Relaxed point defects in SeCa2Cd2As2 (R-3m)

Each is one defect in a periodic cell, named by the atoms that it adds and removes. Nearby atoms may have rearranged, and its site needn't be the most stable one. Unless it was free, the lattice is the bulk crystal's, which may come from another functional.

One Se vacancy (As18Ca18Cd18Se8), relaxed in r2SCAN+rVV10:
62
Lattice="-2.1683 -6.2594 10.5168 -2.1683 1.2519 -21.0336 15.1782 6.2594 -10.5168" pbc="T T T"
Cd 8.68 5.005 -25.344
As 10.843 3.749 -24.371
As 6.507 3.754 -24.394
Ca 4.339 2.502 -22.689
Ca 8.662 2.51 -22.681
Se 2.174 1.254 -21.035
Ca 6.501 3.758 -19.382
Ca 10.843 3.773 -19.386
As 4.335 2.508 -17.67
As 8.68 2.5 -17.707
Cd 2.163 1.256 -16.723
Cd 6.511 1.257 -16.727
Cd 10.841 1.252 -16.731
Cd 13.007 5.002 -16.716
Cd -2.171 -1.256 -14.834
Cd 2.168 -1.251 -14.825
Cd 4.338 2.511 -14.823
Cd 8.676 2.502 -14.842
As -0.002 -2.506 -13.874
As 2.169 1.255 -13.874
As 6.509 1.252 -13.88
As 10.844 1.251 -13.884
As 13.016 5.01 -13.855
Ca -2.154 -3.746 -12.165
Ca 0 0 -12.172
Ca 4.339 -0.002 -12.172
Ca 8.675 0.004 -12.17
Ca 10.839 3.752 -12.17
Se 2.168 -1.252 -10.52
Se -2.165 -1.246 -10.517
Se 6.504 -1.246 -10.516
Se 4.338 2.498 -10.518
Se 8.673 2.504 -10.514
Ca 0.003 -2.5 -8.864
Ca 2.167 1.248 -8.864
Ca 6.502 1.253 -8.862
Ca 10.842 1.252 -8.861
Ca 12.995 4.998 -8.869
As -2.174 -3.758 -7.179
As 4.332 0 -7.153
As 8.672 -0.003 -7.16
As 10.844 3.758 -7.16
As -0.002 0.001 -7.15
Cd 2.165 -1.25 -6.192
Cd 6.503 -1.259 -6.211
Cd 8.674 2.503 -6.208
Cd 13.013 2.508 -6.199
Cd -2.166 -3.751 -4.317
Cd 0.001 0 -4.302
Cd 4.331 -0.005 -4.306
Cd 8.679 -0.004 -4.31
As 6.507 -1.256 -3.364
As 2.162 -1.248 -3.327
Ca 4.341 -2.506 -1.651
Ca -0.001 -2.521 -1.648
Se -2.172 -3.761 0
Se 8.668 -0.002 0.001
Ca 2.18 -1.258 1.648
Ca 6.502 -1.25 1.655
As -0.001 -2.498 3.338
As 4.334 -2.502 3.361
Cd 2.162 -3.753 4.31
